Relaxed surfaces of Mn2TiO4 (P4322)

Miller indices refer to the conventional cell with roughly a = 6.1 Å, c = 8.6 Å. A slab's termination, or an adsorbate's site, needn't be the most stable one. Unless it was free, the lattice is the bulk crystal's, which may come from another functional.

A (110) slab with O2H added as an adsorbate (1 H, 16 Mn, 34 O and 8 Ti atoms, net moment 1 μB), relaxed in r2SCAN+U with the first 15 atoms held:
59
Lattice="8.5897 0 0 0 8.7232 0 0 0 23.4232" pbc="T T F"
Mn 3.892 2.699 6.686
O 8.28 1.262 7.032
O 5.946 2.913 6.979
O 4.351 0.844 7.063
O 4.234 5.692 7.096
O 2.348 7.625 7.056
O 6.166 7.91 7.134
Mn 8.521 3.247 7.234
Mn 2.095 5.578 7.232
Ti 6.455 1.028 7.284
Ti 4.204 7.56 7.295
O 2.176 3.391 7.393
O 0.024 5.24 7.498
Mn 1.025 0.031 8.102
Mn 5.435 4.495 8.233
O 6.408 1.025 9.136
O 4.288 7.65 9.154
O 2.11 1.347 9.349
Ti 2.168 3.253 9.334
Ti 0.019 5.476 9.314
O 0.007 7.393 9.346
Mn 6.449 7.583 9.286
Mn 4.253 1.065 9.356
O 4.135 3.289 9.428
O 0.199 3.398 9.395
O 1.97 5.297 9.403
O 6.62 5.447 9.553
Mn 7.528 2.167 10.435
Mn 3.226 6.491 10.475
O 2.401 3.28 11.361
O 6.28 3.417 11.437
O 8.388 5.431 11.448
Mn 8.527 7.723 11.443
Mn 2.107 1.118 11.501
O 4.33 1.303 11.479
Ti 6.42 5.49 11.545
O 6.341 7.36 11.532
Ti 4.364 3.184 11.584
O 4.459 5.279 11.556
O 8.58 1.078 11.732
O 2.122 7.67 11.688
Mn 1.086 4.2 12.541
Mn 5.293 8.704 12.808
O 4.545 3.4 13.453
O 6.519 5.168 13.535
O 1.903 0.871 13.57
Mn 6.494 3.202 13.594
Ti 2.122 7.741 13.56
O 0.003 7.827 13.552
Ti 8.512 1.112 13.749
O 6.577 1.303 13.738
O 8.392 3.085 13.737
Mn 4.011 5.418 13.656
O 1.75 5.741 13.828
O 3.944 7.466 13.819
Mn 8.263 5.983 14.13
O 0.284 0.68 15.62
O 1.293 8.376 15.799
H 2.012 0.189 16.168

A (110) slab with O2H added as an adsorbate (1 H, 16 Mn, 34 O and 8 Ti atoms, net moment 1 μB), relaxed in r2SCAN+U with the first 15 atoms held:
59
Lattice="8.5897 0 0 0 8.7232 0 0 0 23.4232" pbc="T T F"
Mn 3.892 2.699 6.686
O 8.28 1.262 7.032
O 5.946 2.913 6.979
O 4.351 0.844 7.063
O 4.234 5.692 7.096
O 2.348 7.625 7.056
O 6.166 7.91 7.134
Mn 8.521 3.247 7.234
Mn 2.095 5.578 7.232
Ti 6.455 1.028 7.284
Ti 4.204 7.56 7.295
O 2.176 3.391 7.393
O 0.024 5.24 7.498
Mn 1.025 0.031 8.102
Mn 5.435 4.495 8.233
O 6.412 1.039 9.147
O 4.297 7.674 9.144
Ti 0.001 5.459 9.306
O 0.009 7.387 9.307
Mn 6.452 7.566 9.256
Mn 4.268 1.096 9.391
Ti 2.182 3.305 9.36
O 4.111 3.298 9.407
O 0.194 3.399 9.371
O 1.98 5.287 9.382
O 2.103 1.334 9.531
O 6.632 5.424 9.54
Mn 3.307 6.425 10.399
Mn 7.527 2.213 10.451
O 2.36 3.371 11.378
O 8.413 5.404 11.409
O 6.37 7.363 11.445
Mn 8.53 7.754 11.356
Mn 2.105 1.173 11.53
O 4.122 1.322 11.52
O 6.252 3.41 11.501
O 2.162 7.604 11.546
O 0.199 1.127 11.603
O 4.501 5.292 11.563
Ti 6.506 5.482 11.572
Ti 4.305 3.283 11.702
Mn 1.102 4.288 12.702
Mn 5.274 8.677 12.704
O 2 0.832 13.406
Ti 2.153 7.618 13.361
O 0.11 7.877 13.389
O 6.691 1.105 13.519
O 4.402 3.485 13.497
O 6.549 5.358 13.554
Ti 8.537 1.107 13.731
Mn 6.535 3.166 13.653
Mn 4.367 5.512 13.721
O 3.975 7.452 13.743
O 0.024 2.977 13.804
O 1.62 5.864 13.944
Mn 8.162 6.277 14.376
O 0.038 0.552 15.619
O 8.024 7.98 15.921
H 8.144 7.97 16.878

A (110) slab with O2H added as an adsorbate (1 H, 16 Mn, 34 O and 8 Ti atoms, net moment 1 μB), relaxed in r2SCAN+U with the first 15 atoms held:
59
Lattice="8.5897 0 0 0 8.7232 0 0 0 23.4232" pbc="T T F"
Mn 3.892 2.699 6.686
O 8.28 1.262 7.032
O 5.946 2.913 6.979
O 4.351 0.844 7.063
O 4.234 5.692 7.096
O 2.348 7.625 7.056
O 6.166 7.91 7.134
Mn 8.521 3.247 7.234
Mn 2.095 5.578 7.232
Ti 6.455 1.028 7.284
Ti 4.204 7.56 7.295
O 2.176 3.391 7.393
O 0.024 5.24 7.498
Mn 1.025 0.031 8.102
Mn 5.435 4.495 8.233
O 6.407 1.029 9.133
O 4.292 7.654 9.146
Ti 2.195 3.231 9.347
Ti 0.022 5.407 9.315
Mn 6.451 7.571 9.277
Mn 4.259 1.069 9.371
O 2.113 1.336 9.361
O 4.125 3.294 9.413
O 0.178 3.402 9.419
O 1.971 5.281 9.387
O 6.648 5.419 9.543
O 0.021 7.417 9.455
Mn 3.274 6.433 10.421
Mn 7.52 2.138 10.469
O 2.374 3.273 11.354
O 8.448 5.557 11.418
O 6.328 7.343 11.44
Mn 8.569 7.607 11.392
O 4.305 1.301 11.491
O 6.293 3.422 11.476
O 0.017 0.824 11.563
Mn 2.135 1.084 11.564
Ti 4.336 3.195 11.647
O 4.5 5.278 11.55
Ti 6.433 5.475 11.561
O 2.169 7.582 11.64
Mn 1.128 4.232 12.626
Mn 5.274 8.626 12.743
O 8.552 7.702 13.239
O 4.389 3.43 13.45
O 6.535 5.301 13.544
Ti 2.153 7.566 13.496
O 1.866 0.66 13.638
O 6.607 1.075 13.647
O 0.005 2.861 13.597
Mn 6.517 3.122 13.629
Ti 8.469 0.984 13.664
Mn 4.318 5.429 13.715
O 3.972 7.379 13.797
O 1.625 5.736 13.946
Mn 8.208 6.088 14.331
O 8.494 0.299 15.537
O 0.709 7.804 15.64
H 1.099 7.915 16.517

A (110) slab with O2H added as an adsorbate (1 H, 16 Mn, 34 O and 8 Ti atoms, net moment 1 μB), relaxed in r2SCAN+U with the first 15 atoms held:
59
Lattice="8.5897 0 0 0 8.7232 0 0 0 23.4232" pbc="T T F"
Mn 3.892 2.699 6.686
O 8.28 1.262 7.032
O 5.946 2.913 6.979
O 4.351 0.844 7.063
O 4.234 5.692 7.096
O 2.348 7.625 7.056
O 6.166 7.91 7.134
Mn 8.521 3.247 7.234
Mn 2.095 5.578 7.232
Ti 6.455 1.028 7.284
Ti 4.204 7.56 7.295
O 2.176 3.391 7.393
O 0.024 5.24 7.498
Mn 1.025 0.031 8.102
Mn 5.435 4.495 8.233
O 6.418 1.038 9.143
O 4.295 7.665 9.146
Ti 2.185 3.303 9.345
Ti 8.585 5.464 9.308
O 0.017 7.385 9.336
Mn 6.457 7.579 9.274
Mn 4.274 1.087 9.371
O 4.113 3.285 9.38
O 0.192 3.403 9.377
O 1.975 5.288 9.398
O 2.101 1.313 9.493
O 6.63 5.431 9.544
Mn 7.519 2.216 10.447
Mn 3.25 6.485 10.436
O 2.37 3.304 11.324
Mn 8.536 7.728 11.423
Mn 2.107 1.121 11.463
O 4.188 1.303 11.491
O 6.241 3.409 11.491
O 4.463 5.293 11.535
O 8.386 5.426 11.465
O 6.362 7.379 11.467
O 0.151 1.115 11.621
Ti 6.435 5.492 11.568
O 2.148 7.679 11.615
Ti 4.317 3.238 11.672
Mn 1.162 4.237 12.602
Mn 5.323 8.71 12.76
O 2.03 0.936 13.3
O 4.349 3.465 13.463
O 6.459 5.345 13.528
Ti 2.162 7.698 13.488
O 0.116 7.88 13.513
O 6.718 1.13 13.664
Ti 0.004 1.194 13.694
O 8.57 3.075 13.741
Mn 6.479 3.178 13.667
Mn 4.204 5.506 13.69
O 1.751 5.819 13.818
O 3.982 7.51 13.802
Mn 8.237 6.068 14.079
O 0.61 0.812 15.52
O 1.628 8.5 15.582
H 2.378 0.295 15.906

A (110) slab with O2H added as an adsorbate (1 H, 16 Mn, 34 O and 8 Ti atoms, net moment 1 μB), relaxed in r2SCAN+U with the first 15 atoms held:
59
Lattice="8.5897 0 0 0 8.7232 0 0 0 23.4232" pbc="T T F"
Mn 3.892 2.699 6.686
O 8.28 1.262 7.032
O 5.946 2.913 6.979
O 4.351 0.844 7.063
O 4.234 5.692 7.096
O 2.348 7.625 7.056
O 6.166 7.91 7.134
Mn 8.521 3.247 7.234
Mn 2.095 5.578 7.232
Ti 6.455 1.028 7.284
Ti 4.204 7.56 7.295
O 2.176 3.391 7.393
O 0.024 5.24 7.498
Mn 1.025 0.031 8.102
Mn 5.435 4.495 8.233
O 6.407 1.026 9.136
O 4.287 7.651 9.155
Ti 2.168 3.256 9.335
Ti 0.019 5.478 9.312
O 0.006 7.395 9.347
Mn 6.448 7.586 9.287
Mn 4.252 1.067 9.356
O 2.111 1.349 9.351
O 4.134 3.293 9.432
O 0.199 3.4 9.394
O 1.97 5.298 9.403
O 6.619 5.447 9.553
Mn 7.527 2.169 10.435
Mn 3.225 6.492 10.475
O 2.399 3.287 11.365
O 6.28 3.42 11.441
O 8.387 5.43 11.447
Mn 8.525 7.729 11.443
Mn 2.106 1.118 11.502
O 4.327 1.305 11.481
Ti 6.424 5.49 11.542
O 6.34 7.361 11.532
Ti 4.361 3.187 11.585
O 4.46 5.284 11.559
O 8.581 1.087 11.732
O 2.118 7.667 11.689
Mn 1.081 4.198 12.551
Mn 5.292 8.706 12.81
O 4.543 3.404 13.454
O 6.525 5.171 13.538
O 1.897 0.865 13.57
Mn 6.491 3.203 13.596
Ti 2.12 7.737 13.559
O 8.584 7.834 13.554
O 6.573 1.306 13.736
Mn 4.02 5.426 13.655
Ti 8.513 1.112 13.752
O 8.39 3.086 13.752
O 1.746 5.747 13.832
O 3.942 7.466 13.821
Mn 8.261 5.993 14.14
O 0.283 0.687 15.625
O 1.237 8.327 15.787
H 1.9 0.043 16.339

A (110) slab (16 Mn, 32 O and 8 Ti atoms), relaxed in r2SCAN+U with the first 15 atoms held:
56
Lattice="8.5897 0 0 0 8.7232 0 0 0 23.4232" pbc="T T F"
Mn 3.892 2.699 6.686
O 8.28 1.262 7.032
O 5.946 2.913 6.979
O 4.351 0.844 7.063
O 4.234 5.692 7.096
O 2.348 7.625 7.056
O 6.166 7.91 7.134
Mn 8.521 3.247 7.234
Mn 2.095 5.578 7.232
Ti 6.455 1.028 7.284
Ti 4.204 7.56 7.295
O 2.176 3.391 7.393
O 0.024 5.24 7.498
Mn 1.025 0.031 8.102
Mn 5.435 4.495 8.233
O 6.409 1.028 9.138
O 4.292 7.659 9.155
Ti 2.178 3.237 9.336
Ti 0.02 5.462 9.305
Mn 6.456 7.575 9.29
Mn 4.268 1.08 9.377
O 2.116 1.331 9.366
O 4.122 3.291 9.408
O 0.187 3.399 9.386
O 1.968 5.29 9.405
O 0.014 7.383 9.359
O 6.637 5.422 9.562
Mn 7.466 2.241 10.406
Mn 3.23 6.487 10.445
O 2.364 3.266 11.344
Mn 2.181 1.114 11.54
O 4.334 1.316 11.515
O 6.261 3.429 11.521
O 4.467 5.306 11.534
O 8.394 5.429 11.515
O 6.378 7.374 11.502
Mn 8.521 7.654 11.468
O 8.584 1.068 11.637
Ti 6.431 5.471 11.568
Ti 4.32 3.225 11.655
O 2.096 7.669 11.668
Mn 1.181 4.227 12.64
Mn 5.33 8.682 12.809
Ti 8.514 1.169 13.485
O 4.321 3.467 13.453
Ti 2.13 7.68 13.513
O 6.422 5.316 13.554
O 1.873 0.814 13.684
Mn 6.442 3.168 13.707
Mn 4.224 5.494 13.69
O 0.043 7.891 13.73
O 6.668 1.122 13.787
O 8.564 3.024 13.752
O 3.95 7.477 13.806
O 1.667 5.817 13.901
Mn 8.183 6.028 14.112
